Relaxed structures from a DFT study of the reaction CH3* + H* → CH4(g) (recombinative desorption) at two neighbouring rebonded atoms at a step's foot (Ge-CH3 and Ge-H) on otherwise Cl-covered Si(001)-2×1 with rebonded SB steps

They can include metastable forms and reference structures, such as a clean host or a free molecule. Learned potentials proposed many of the starting structures, and made any amorphous part.

A slab (Cl26Ge2H64Si202), relaxed in r2SCAN+rVV10 with the first 128 atoms held:
294
Lattice="15.3748 0 0 0 30.7495 0 0 0 25" pbc="T T F"
H 1.922 0.789 6
H 5.766 0.789 6
H 9.609 0.789 6
H 13.453 0.789 6
H 1.922 3.055 6
H 5.766 3.055 6
H 9.609 3.055 6
H 13.453 3.055 6
H 1.922 4.633 6
H 5.766 4.633 6
H 9.609 4.633 6
H 13.453 4.633 6
H 1.922 6.899 6
H 5.766 6.899 6
H 9.609 6.899 6
H 13.453 6.899 6
H 1.922 8.476 6
H 5.766 8.476 6
H 9.609 8.476 6
H 13.453 8.476 6
H 1.922 10.742 6
H 5.766 10.742 6
H 9.609 10.742 6
H 13.453 10.742 6
H 1.922 12.32 6
H 5.766 12.32 6
H 9.609 12.32 6
H 13.453 12.32 6
H 1.922 14.586 6
H 5.766 14.586 6
H 9.609 14.586 6
H 13.453 14.586 6
H 1.922 16.164 6
H 5.766 16.164 6
H 9.609 16.164 6
H 13.453 16.164 6
H 1.922 18.43 6
H 5.766 18.43 6
H 9.609 18.43 6
H 13.453 18.43 6
H 1.922 20.007 6
H 5.766 20.007 6
H 9.609 20.007 6
H 13.453 20.007 6
H 1.922 22.273 6
H 5.766 22.273 6
H 9.609 22.273 6
H 13.453 22.273 6
H 1.922 23.851 6
H 5.766 23.851 6
H 9.609 23.851 6
H 13.453 23.851 6
H 1.922 26.117 6
H 5.766 26.117 6
H 9.609 26.117 6
H 13.453 26.117 6
H 1.922 27.695 6
H 5.766 27.695 6
H 9.609 27.695 6
H 13.453 27.695 6
H 1.922 29.961 6
H 5.766 29.961 6
H 9.609 29.961 6
H 13.453 29.961 6
Si 1.922 1.922 6.968
Si 5.766 1.922 6.968
Si 9.609 1.922 6.968
Si 13.453 1.922 6.968
Si 1.922 5.766 6.968
Si 5.766 5.766 6.968
Si 9.609 5.766 6.968
Si 13.453 5.766 6.968
Si 1.922 9.609 6.968
Si 5.766 9.609 6.968
Si 9.609 9.609 6.968
Si 13.453 9.609 6.968
Si 1.922 13.453 6.968
Si 5.766 13.453 6.968
Si 9.609 13.453 6.968
Si 13.453 13.453 6.968
Si 1.922 17.297 6.968
Si 5.766 17.297 6.968
Si 9.609 17.297 6.968
Si 13.453 17.297 6.968
Si 1.922 21.14 6.968
Si 5.766 21.14 6.968
Si 9.609 21.14 6.968
Si 13.453 21.14 6.968
Si 1.922 24.984 6.968
Si 5.766 24.984 6.968
Si 9.609 24.984 6.968
Si 13.453 24.984 6.968
Si 1.922 28.828 6.968
Si 5.766 28.828 6.968
Si 9.609 28.828 6.968
Si 13.453 28.828 6.968
Si 0 1.922 8.327
Si 3.844 1.922 8.327
Si 7.687 1.922 8.327
Si 11.531 1.922 8.327
Si 0 5.766 8.327
Si 3.844 5.766 8.327
Si 7.687 5.766 8.327
Si 11.531 5.766 8.327
Si 0 9.609 8.327
Si 3.844 9.609 8.327
Si 7.687 9.609 8.327
Si 11.531 9.609 8.327
Si 0 13.453 8.327
Si 3.844 13.453 8.327
Si 7.687 13.453 8.327
Si 11.531 13.453 8.327
Si 0 17.297 8.327
Si 3.844 17.297 8.327
Si 7.687 17.297 8.327
Si 11.531 17.297 8.327
Si 0 21.14 8.327
Si 3.844 21.14 8.327
Si 7.687 21.14 8.327
Si 11.531 21.14 8.327
Si 0 24.984 8.327
Si 3.844 24.984 8.327
Si 7.687 24.984 8.327
Si 11.531 24.984 8.327
Si 0 28.828 8.327
Si 3.844 28.828 8.327
Si 7.687 28.828 8.327
Si 11.531 28.828 8.327
Si 0.001 3.843 9.632
Si 3.844 3.843 9.631
Si 7.684 3.843 9.631
Si 11.53 3.843 9.632
Si 0.001 11.528 9.616
Si 3.88 11.53 9.622
Si 7.676 11.522 9.64
Si 11.534 11.528 9.626
Si 3.86 26.909 9.618
Si 7.671 26.909 9.618
Si 11.547 26.909 9.619
Si 15.359 26.909 9.619
Si 3.872 15.381 9.668
Si 7.658 15.383 9.67
Si 11.553 15.382 9.669
Si 15.355 15.383 9.667
Si 3.876 19.219 9.707
Si 7.653 19.22 9.707
Si 11.563 19.219 9.708
Si 15.343 19.219 9.709
Si 3.868 23.056 9.669
Si 7.662 23.056 9.668
Si 11.556 23.056 9.669
Si 15.351 23.056 9.669
Si 0.008 7.714 9.779
Si 3.848 7.718 9.787
Si 7.67 7.714 9.785
Si 11.524 7.718 9.783
Si 3.845 30.718 9.788
Si 7.685 30.718 9.789
Si 11.533 30.718 9.789
Si 15.373 30.718 9.789
Si 9.607 3.837 10.949
Si 1.937 11.514 10.884
Si 9.621 11.516 10.947
Si 13.453 11.603 10.94
Si 1.922 26.921 10.885
Si 9.609 26.923 10.884
Si 1.922 3.843 10.953
Si 5.764 3.845 10.954
Si 13.453 3.838 10.951
Si 5.775 11.574 10.981
Si 1.926 15.39 10.952
Si 9.605 15.397 10.953
Si 1.922 19.219 11.003
Si 9.608 19.225 10.999
Si 1.922 23.048 10.954
Si 9.609 23.052 10.952
Si 5.765 26.851 10.957
Si 13.453 26.851 10.957
Si 5.765 15.42 11.078
Si 13.455 15.444 11.063
Si 5.765 23.01 11.07
Si 13.453 23.01 11.07
Si 1.922 7.766 11.222
Si 5.755 7.805 11.241
Si 9.597 7.757 11.213
Si 13.457 7.759 11.205
Si 5.763 19.22 11.166
Si 13.453 19.224 11.166
Si 1.922 30.67 11.224
Si 5.765 30.653 11.234
Si 9.609 30.67 11.224
Si 13.453 30.652 11.234
Si 1.935 13.418 12.183
Si 9.564 13.445 12.214
Si 1.922 25.019 12.186
Si 9.609 25.022 12.185
Si 13.469 13.492 12.333
Si 1.924 17.276 12.308
Si 9.602 17.287 12.306
Si 1.922 21.161 12.308
Si 9.608 21.167 12.307
Si 5.765 24.964 12.341
Si 13.453 24.964 12.341
Si 1.922 1.99 12.424
Si 5.764 1.986 12.421
Si 9.606 1.99 12.425
Si 13.452 1.984 12.424
Si 1.923 5.696 12.423
Si 5.762 5.71 12.413
Si 9.602 5.691 12.414
Si 13.455 5.695 12.419
Si 5.789 13.471 12.355
Si 1.922 9.842 12.525
Si 13.5 9.839 12.5
Si 5.765 17.277 12.543
Si 13.455 17.282 12.548
Si 5.765 21.165 12.545
Si 13.454 21.167 12.547
Si 1.922 28.591 12.524
Si 5.765 28.565 12.546
Si 9.609 28.593 12.523
Si 13.453 28.564 12.547
Si 9.396 9.778 12.573
Si 5.808 9.875 12.57
Ge 11.434 10.701 13.397
Si -0.001 2.629 13.632
Si 3.845 2.631 13.631
Si 7.683 2.633 13.632
Si 11.531 2.633 13.63
Si 0.001 5.055 13.63
Si 3.848 5.057 13.629
Si 7.678 5.059 13.624
Si 11.527 5.06 13.621
Si 0.061 13.141 13.576
Si 3.803 13.12 13.579
Si 7.732 13.125 13.645
Si 11.476 13.242 13.556
Si 0.052 25.306 13.583
Si 3.792 25.306 13.583
Si 7.739 25.311 13.581
Si 11.479 25.311 13.582
Si 0.023 10.645 13.723
Si 3.84 10.608 13.714
Si 0.019 27.809 13.735
Si 3.825 27.809 13.735
Si 7.706 27.812 13.734
Si 11.512 27.812 13.734
Si 0.107 17.183 13.8
Si 3.741 17.178 13.801
Si 7.787 17.207 13.802
Si 11.423 17.209 13.795
Si 0.105 21.258 13.801
Si 3.74 21.257 13.801
Si 7.79 21.271 13.799
Si 11.426 21.27 13.798
Ge 7.638 10.492 14.164
Si 0.709 15.071 14.904
Si 3.15 15.057 14.899
Si 8.355 15.096 14.896
Si 10.795 15.13 14.926
Si 0.702 23.372 14.905
Si 3.143 23.372 14.904
Si 8.388 23.382 14.903
Si 10.828 23.381 14.904
Si 0.708 19.221 14.978
Si 3.14 19.217 14.977
Si 8.389 19.24 14.976
Si 10.82 19.241 14.978
Cl -0.001 1.915 15.566
Cl 3.843 1.916 15.565
Cl 7.686 1.922 15.566
Cl 11.53 1.929 15.568
Cl 3.844 5.77 15.563
Cl 7.688 5.781 15.557
Cl 11.53 5.784 15.554
Cl 15.372 5.772 15.563
Cl 3.837 9.927 15.67
Cl 15.327 9.945 15.667
Cl 0.018 28.501 15.68
Cl 3.826 28.501 15.68
Cl 7.705 28.504 15.678
Cl 11.513 28.504 15.679
Cl 0.043 15.087 16.856
Cl 3.799 15.087 16.856
Cl 7.71 15.145 16.86
Cl 11.475 15.136 16.871
Cl 0.035 19.218 16.927
Cl 3.809 19.218 16.928
Cl 7.719 19.238 16.926
Cl 11.497 19.232 16.926
Cl 0.043 23.348 16.859
Cl 3.801 23.347 16.858
Cl 7.729 23.354 16.857
Cl 11.488 23.353 16.857

A slab (Cl26Ge2H64Si202), relaxed in r2SCAN+rVV10 with the first 128 atoms held:
294
Lattice="15.3748 0 0 0 30.7495 0 0 0 25" pbc="T T F"
H 1.922 0.789 6
H 5.766 0.789 6
H 9.609 0.789 6
H 13.453 0.789 6
H 1.922 3.055 6
H 5.766 3.055 6
H 9.609 3.055 6
H 13.453 3.055 6
H 1.922 4.633 6
H 5.766 4.633 6
H 9.609 4.633 6
H 13.453 4.633 6
H 1.922 6.899 6
H 5.766 6.899 6
H 9.609 6.899 6
H 13.453 6.899 6
H 1.922 8.476 6
H 5.766 8.476 6
H 9.609 8.476 6
H 13.453 8.476 6
H 1.922 10.742 6
H 5.766 10.742 6
H 9.609 10.742 6
H 13.453 10.742 6
H 1.922 12.32 6
H 5.766 12.32 6
H 9.609 12.32 6
H 13.453 12.32 6
H 1.922 14.586 6
H 5.766 14.586 6
H 9.609 14.586 6
H 13.453 14.586 6
H 1.922 16.164 6
H 5.766 16.164 6
H 9.609 16.164 6
H 13.453 16.164 6
H 1.922 18.43 6
H 5.766 18.43 6
H 9.609 18.43 6
H 13.453 18.43 6
H 1.922 20.007 6
H 5.766 20.007 6
H 9.609 20.007 6
H 13.453 20.007 6
H 1.922 22.273 6
H 5.766 22.273 6
H 9.609 22.273 6
H 13.453 22.273 6
H 1.922 23.851 6
H 5.766 23.851 6
H 9.609 23.851 6
H 13.453 23.851 6
H 1.922 26.117 6
H 5.766 26.117 6
H 9.609 26.117 6
H 13.453 26.117 6
H 1.922 27.695 6
H 5.766 27.695 6
H 9.609 27.695 6
H 13.453 27.695 6
H 1.922 29.961 6
H 5.766 29.961 6
H 9.609 29.961 6
H 13.453 29.961 6
Si 1.922 1.922 6.968
Si 5.766 1.922 6.968
Si 9.609 1.922 6.968
Si 13.453 1.922 6.968
Si 1.922 5.766 6.968
Si 5.766 5.766 6.968
Si 9.609 5.766 6.968
Si 13.453 5.766 6.968
Si 1.922 9.609 6.968
Si 5.766 9.609 6.968
Si 9.609 9.609 6.968
Si 13.453 9.609 6.968
Si 1.922 13.453 6.968
Si 5.766 13.453 6.968
Si 9.609 13.453 6.968
Si 13.453 13.453 6.968
Si 1.922 17.297 6.968
Si 5.766 17.297 6.968
Si 9.609 17.297 6.968
Si 13.453 17.297 6.968
Si 1.922 21.14 6.968
Si 5.766 21.14 6.968
Si 9.609 21.14 6.968
Si 13.453 21.14 6.968
Si 1.922 24.984 6.968
Si 5.766 24.984 6.968
Si 9.609 24.984 6.968
Si 13.453 24.984 6.968
Si 1.922 28.828 6.968
Si 5.766 28.828 6.968
Si 9.609 28.828 6.968
Si 13.453 28.828 6.968
Si 0 1.922 8.327
Si 3.844 1.922 8.327
Si 7.687 1.922 8.327
Si 11.531 1.922 8.327
Si 0 5.766 8.327
Si 3.844 5.766 8.327
Si 7.687 5.766 8.327
Si 11.531 5.766 8.327
Si 0 9.609 8.327
Si 3.844 9.609 8.327
Si 7.687 9.609 8.327
Si 11.531 9.609 8.327
Si 0 13.453 8.327
Si 3.844 13.453 8.327
Si 7.687 13.453 8.327
Si 11.531 13.453 8.327
Si 0 17.297 8.327
Si 3.844 17.297 8.327
Si 7.687 17.297 8.327
Si 11.531 17.297 8.327
Si 0 21.14 8.327
Si 3.844 21.14 8.327
Si 7.687 21.14 8.327
Si 11.531 21.14 8.327
Si 0 24.984 8.327
Si 3.844 24.984 8.327
Si 7.687 24.984 8.327
Si 11.531 24.984 8.327
Si 0 28.828 8.327
Si 3.844 28.828 8.327
Si 7.687 28.828 8.327
Si 11.531 28.828 8.327
Si 0 3.843 9.632
Si 3.843 3.843 9.632
Si 7.687 3.843 9.631
Si 11.532 3.843 9.631
Si 3.861 11.529 9.619
Si 7.678 11.526 9.63
Si 11.54 11.526 9.63
Si 15.357 11.529 9.619
Si 3.86 26.909 9.619
Si 7.671 26.909 9.619
Si 11.547 26.909 9.619
Si 15.359 26.909 9.619
Si 3.867 15.382 9.668
Si 7.662 15.381 9.669
Si 11.556 15.381 9.669
Si 15.351 15.382 9.668
Si 3.876 19.219 9.708
Si 7.654 19.219 9.708
Si 11.564 19.219 9.708
Si 15.343 19.219 9.708
Si 3.868 23.056 9.669
Si 7.663 23.056 9.669
Si 11.556 23.056 9.669
Si 15.351 23.056 9.669
Si 0.002 7.717 9.784
Si 3.842 7.717 9.784
Si 7.683 7.718 9.787
Si 11.535 7.718 9.787
Si 3.846 30.717 9.789
Si 7.685 30.717 9.789
Si 11.533 30.717 9.789
Si 15.373 30.717 9.789
Si 1.922 11.513 10.884
Si 9.609 11.508 10.922
Si 1.922 26.921 10.885
Si 9.609 26.922 10.884
Si 1.922 3.842 10.953
Si 5.765 3.84 10.953
Si 9.609 3.838 10.951
Si 13.453 3.84 10.953
Si 5.769 11.585 10.961
Si 13.449 11.585 10.961
Si 1.922 15.389 10.953
Si 9.609 15.392 10.955
Si 1.922 19.218 11.003
Si 9.609 19.222 11
Si 1.922 23.047 10.954
Si 9.609 23.05 10.952
Si 5.765 26.85 10.957
Si 13.453 26.85 10.957
Si 5.764 15.431 11.07
Si 13.455 15.431 11.07
Si 5.765 23.009 11.07
Si 13.453 23.009 11.07
Si 1.922 7.765 11.223
Si 5.759 7.778 11.226
Si 9.609 7.758 11.218
Si 13.459 7.778 11.226
Si 5.765 19.221 11.166
Si 13.454 19.22 11.166
Si 1.922 30.669 11.224
Si 5.765 30.652 11.234
Si 9.609 30.669 11.224
Si 13.453 30.652 11.234
Si 1.922 13.416 12.183
Si 9.609 13.428 12.2
Si 1.922 25.019 12.186
Si 9.609 25.02 12.185
Si 5.761 13.478 12.342
Si 13.458 13.478 12.342
Si 1.922 17.275 12.308
Si 9.609 17.282 12.307
Si 1.922 21.161 12.308
Si 9.609 21.165 12.307
Si 5.765 24.963 12.341
Si 13.453 24.963 12.341
Si 1.922 1.989 12.424
Si 5.765 1.983 12.423
Si 9.609 1.989 12.425
Si 13.453 1.983 12.423
Si 1.922 5.694 12.423
Si 5.763 5.699 12.419
Si 9.609 5.69 12.417
Si 13.455 5.699 12.419
Si 1.922 9.842 12.524
Si 9.609 9.807 12.54
Si 5.739 9.857 12.534
Si 13.479 9.857 12.534
Si 5.764 17.278 12.546
Si 13.454 17.278 12.546
Si 5.765 21.165 12.546
Si 13.454 21.165 12.546
Si 1.922 28.591 12.524
Si 5.765 28.563 12.547
Si 9.609 28.592 12.523
Si 13.453 28.563 12.547
Si -0.001 2.628 13.632
Si 3.845 2.628 13.632
Si 7.685 2.63 13.632
Si 11.533 2.63 13.632
Si -0.001 5.054 13.631
Si 3.845 5.054 13.631
Si 7.685 5.056 13.625
Si 11.533 5.056 13.625
Si 0.055 13.128 13.582
Si 3.789 13.128 13.582
Si 7.735 13.184 13.588
Si 11.484 13.184 13.588
Si 0.052 25.305 13.583
Si 3.792 25.305 13.583
Si 7.739 25.309 13.582
Si 11.48 25.309 13.582
Si 0.024 10.623 13.726
Si 3.82 10.623 13.726
Si 0.019 27.808 13.735
Si 3.824 27.808 13.735
Si 7.707 27.811 13.734
Si 11.512 27.811 13.734
Ge 7.689 10.616 13.782
Ge 11.529 10.616 13.782
Si 0.105 17.18 13.801
Si 3.739 17.18 13.801
Si 7.791 17.203 13.799
Si 11.427 17.203 13.799
Si 0.105 21.257 13.801
Si 3.739 21.257 13.801
Si 7.791 21.268 13.799
Si 11.427 21.268 13.799
Si 0.702 15.064 14.903
Si 3.142 15.064 14.903
Si 8.389 15.105 14.912
Si 10.83 15.105 14.912
Si 0.702 23.372 14.904
Si 3.142 23.372 14.904
Si 8.389 23.379 14.904
Si 10.829 23.379 14.904
Si 0.706 19.218 14.978
Si 3.138 19.218 14.978
Si 8.393 19.236 14.978
Si 10.825 19.236 14.978
Cl 0 1.913 15.565
Cl 3.844 1.913 15.565
Cl 7.687 1.92 15.567
Cl 11.532 1.919 15.567
Cl -0.001 5.768 15.565
Cl 3.844 5.768 15.565
Cl 7.688 5.779 15.558
Cl 11.53 5.779 15.558
Cl 3.855 9.933 15.675
Cl 15.364 9.934 15.675
Cl 0.018 28.5 15.68
Cl 3.826 28.5 15.68
Cl 7.705 28.502 15.679
Cl 11.513 28.502 15.679
Cl 0.044 15.088 16.858
Cl 3.8 15.088 16.858
Cl 7.728 15.128 16.866
Cl 11.491 15.128 16.866
Cl 0.035 19.219 16.928
Cl 3.809 19.219 16.928
Cl 7.721 19.231 16.927
Cl 11.498 19.231 16.927
Cl 0.043 23.347 16.859
Cl 3.801 23.347 16.859
Cl 7.73 23.352 16.857
Cl 11.489 23.352 16.857

A slab (CCl26Ge2H70Si202), relaxed in r2SCAN+rVV10 with the first 128 atoms held:
301
Lattice="15.3748 0 0 0 30.7495 0 0 0 25" pbc="T T F"
H 1.922 0.789 6
H 5.766 0.789 6
H 9.609 0.789 6
H 13.453 0.789 6
H 1.922 3.055 6
H 5.766 3.055 6
H 9.609 3.055 6
H 13.453 3.055 6
H 1.922 4.633 6
H 5.766 4.633 6
H 9.609 4.633 6
H 13.453 4.633 6
H 1.922 6.899 6
H 5.766 6.899 6
H 9.609 6.899 6
H 13.453 6.899 6
H 1.922 8.476 6
H 5.766 8.476 6
H 9.609 8.476 6
H 13.453 8.476 6
H 1.922 10.742 6
H 5.766 10.742 6
H 9.609 10.742 6
H 13.453 10.742 6
H 1.922 12.32 6
H 5.766 12.32 6
H 9.609 12.32 6
H 13.453 12.32 6
H 1.922 14.586 6
H 5.766 14.586 6
H 9.609 14.586 6
H 13.453 14.586 6
H 1.922 16.164 6
H 5.766 16.164 6
H 9.609 16.164 6
H 13.453 16.164 6
H 1.922 18.43 6
H 5.766 18.43 6
H 9.609 18.43 6
H 13.453 18.43 6
H 1.922 20.007 6
H 5.766 20.007 6
H 9.609 20.007 6
H 13.453 20.007 6
H 1.922 22.273 6
H 5.766 22.273 6
H 9.609 22.273 6
H 13.453 22.273 6
H 1.922 23.851 6
H 5.766 23.851 6
H 9.609 23.851 6
H 13.453 23.851 6
H 1.922 26.117 6
H 5.766 26.117 6
H 9.609 26.117 6
H 13.453 26.117 6
H 1.922 27.695 6
H 5.766 27.695 6
H 9.609 27.695 6
H 13.453 27.695 6
H 1.922 29.961 6
H 5.766 29.961 6
H 9.609 29.961 6
H 13.453 29.961 6
Si 1.922 1.922 6.968
Si 5.766 1.922 6.968
Si 9.609 1.922 6.968
Si 13.453 1.922 6.968
Si 1.922 5.766 6.968
Si 5.766 5.766 6.968
Si 9.609 5.766 6.968
Si 13.453 5.766 6.968
Si 1.922 9.609 6.968
Si 5.766 9.609 6.968
Si 9.609 9.609 6.968
Si 13.453 9.609 6.968
Si 1.922 13.453 6.968
Si 5.766 13.453 6.968
Si 9.609 13.453 6.968
Si 13.453 13.453 6.968
Si 1.922 17.297 6.968
Si 5.766 17.297 6.968
Si 9.609 17.297 6.968
Si 13.453 17.297 6.968
Si 1.922 21.14 6.968
Si 5.766 21.14 6.968
Si 9.609 21.14 6.968
Si 13.453 21.14 6.968
Si 1.922 24.984 6.968
Si 5.766 24.984 6.968
Si 9.609 24.984 6.968
Si 13.453 24.984 6.968
Si 1.922 28.828 6.968
Si 5.766 28.828 6.968
Si 9.609 28.828 6.968
Si 13.453 28.828 6.968
Si 0 1.922 8.327
Si 3.844 1.922 8.327
Si 7.687 1.922 8.327
Si 11.531 1.922 8.327
Si 0 5.766 8.327
Si 3.844 5.766 8.327
Si 7.687 5.766 8.327
Si 11.531 5.766 8.327
Si 0 9.609 8.327
Si 3.844 9.609 8.327
Si 7.687 9.609 8.327
Si 11.531 9.609 8.327
Si 0 13.453 8.327
Si 3.844 13.453 8.327
Si 7.687 13.453 8.327
Si 11.531 13.453 8.327
Si 0 17.297 8.327
Si 3.844 17.297 8.327
Si 7.687 17.297 8.327
Si 11.531 17.297 8.327
Si 0 21.14 8.327
Si 3.844 21.14 8.327
Si 7.687 21.14 8.327
Si 11.531 21.14 8.327
Si 0 24.984 8.327
Si 3.844 24.984 8.327
Si 7.687 24.984 8.327
Si 11.531 24.984 8.327
Si 0 28.828 8.327
Si 3.844 28.828 8.327
Si 7.687 28.828 8.327
Si 11.531 28.828 8.327
Si 0.001 3.844 9.632
Si 3.843 3.843 9.632
Si 7.687 3.843 9.632
Si 11.532 3.843 9.632
Si 3.86 11.529 9.619
Si 7.672 11.528 9.622
Si 11.546 11.528 9.622
Si 15.358 11.529 9.619
Si 3.86 26.909 9.619
Si 7.671 26.909 9.619
Si 11.547 26.909 9.619
Si 15.359 26.909 9.619
Si 3.868 15.381 9.669
Si 7.664 15.38 9.67
Si 11.555 15.381 9.67
Si 15.35 15.381 9.669
Si 3.876 19.218 9.708
Si 7.655 19.219 9.708
Si 11.564 19.219 9.708
Si 15.342 19.219 9.708
Si 3.868 23.056 9.669
Si 7.663 23.056 9.669
Si 11.556 23.056 9.669
Si 15.35 23.056 9.669
Si -0.001 7.719 9.787
Si 3.844 7.719 9.787
Si 7.685 7.72 9.789
Si 11.534 7.72 9.789
Si 3.846 30.717 9.789
Si 7.686 30.717 9.789
Si 11.533 30.717 9.789
Si 15.373 30.718 9.789
Si 1.922 11.513 10.886
Si 9.609 11.509 10.891
Si 1.922 26.921 10.885
Si 9.609 26.921 10.885
Si 1.922 3.843 10.954
Si 5.765 3.842 10.953
Si 9.61 3.84 10.951
Si 13.453 3.842 10.953
Si 5.763 11.584 10.958
Si 13.454 11.584 10.958
Si 1.922 15.389 10.953
Si 9.609 15.384 10.956
Si 1.922 19.218 11.003
Si 9.609 19.218 11.002
Si 1.922 23.047 10.954
Si 9.609 23.047 10.953
Si 5.765 26.85 10.957
Si 13.453 26.85 10.957
Si 5.765 15.428 11.071
Si 13.453 15.427 11.071
Si 5.765 23.008 11.071
Si 13.453 23.008 11.071
Si 1.922 7.766 11.224
Si 5.762 7.784 11.233
Si 9.609 7.767 11.225
Si 13.456 7.784 11.233
Si 5.765 19.218 11.167
Si 13.453 19.218 11.167
Si 1.922 30.669 11.225
Si 5.765 30.652 11.234
Si 9.61 30.669 11.224
Si 13.453 30.652 11.235
Si 1.922 13.418 12.184
Si 9.609 13.413 12.192
Si 1.922 25.019 12.186
Si 9.609 25.019 12.186
Si 5.765 13.474 12.342
Si 13.453 13.473 12.343
Si 1.922 17.275 12.308
Si 9.609 17.275 12.307
Si 1.922 21.161 12.308
Si 9.609 21.161 12.308
Si 5.765 24.962 12.341
Si 13.453 24.962 12.341
Si 1.922 1.99 12.425
Si 5.765 1.984 12.422
Si 9.61 1.989 12.424
Si 13.453 1.985 12.423
Si 1.923 5.696 12.425
Si 5.765 5.701 12.419
Si 9.609 5.694 12.417
Si 13.455 5.701 12.42
Si 1.921 9.843 12.528
Si 9.608 9.841 12.524
Si 5.745 9.871 12.542
Si 13.473 9.871 12.543
Si 5.765 17.275 12.546
Si 13.453 17.275 12.546
Si 5.765 21.162 12.547
Si 13.453 21.162 12.547
Si 1.922 28.591 12.524
Si 5.765 28.562 12.547
Si 9.609 28.591 12.523
Si 13.453 28.563 12.547
Si -0.001 2.629 13.632
Si 3.845 2.63 13.633
Si 7.686 2.628 13.63
Si 11.533 2.631 13.633
Si -0.001 5.055 13.631
Si 3.847 5.057 13.632
Si 7.687 5.053 13.624
Si 11.532 5.057 13.626
Si 0.053 13.131 13.581
Si 3.79 13.132 13.581
Si 7.738 13.149 13.588
Si 11.48 13.149 13.589
Si 0.052 25.305 13.583
Si 3.792 25.305 13.583
Si 7.739 25.306 13.582
Si 11.479 25.306 13.582
Si 0.024 10.628 13.731
Si 3.819 10.628 13.729
Si 0.019 27.808 13.735
Si 3.824 27.808 13.735
Si 7.707 27.809 13.735
Si 11.512 27.809 13.735
Ge 7.696 10.612 13.788
Ge 11.521 10.611 13.788
Si 0.104 17.18 13.8
Si 3.739 17.18 13.801
Si 7.792 17.188 13.801
Si 11.427 17.188 13.8
Si 0.104 21.256 13.801
Si 3.739 21.256 13.801
Si 7.792 21.26 13.8
Si 11.427 21.26 13.8
Si 0.701 15.065 14.903
Si 3.141 15.065 14.903
Si 8.389 15.08 14.906
Si 10.83 15.081 14.907
Si 0.701 23.371 14.904
Si 3.142 23.371 14.904
Si 8.389 23.374 14.904
Si 10.83 23.374 14.904
Si 0.706 19.218 14.977
Si 3.138 19.218 14.977
Si 8.393 19.225 14.977
Si 10.825 19.225 14.977
H 7.705 10.105 15.234
H 11.51 10.099 15.233
Cl 0 1.915 15.566
Cl 3.844 1.916 15.567
Cl 7.687 1.918 15.565
Cl 11.531 1.92 15.568
Cl 0 5.77 15.565
Cl 3.85 5.776 15.565
Cl 7.689 5.775 15.557
Cl 11.528 5.784 15.559
Cl 3.856 9.943 15.681
Cl 15.36 9.939 15.68
Cl 0.018 28.499 15.68
Cl 3.826 28.499 15.68
Cl 7.705 28.5 15.68
Cl 11.513 28.5 15.68
H 6.338 8.406 16.875
Cl 0.042 15.089 16.858
Cl 3.8 15.088 16.858
Cl 7.732 15.103 16.863
Cl 11.488 15.106 16.863
Cl 0.034 19.218 16.927
Cl 3.808 19.218 16.928
Cl 7.722 19.223 16.927
Cl 11.497 19.223 16.927
Cl 0.043 23.347 16.858
Cl 3.801 23.347 16.858
Cl 7.73 23.348 16.858
Cl 11.488 23.348 16.858
H 8.056 8.459 17.326
C 7.037 8.56 17.694
H 6.897 9.555 18.112
H 6.858 7.814 18.465
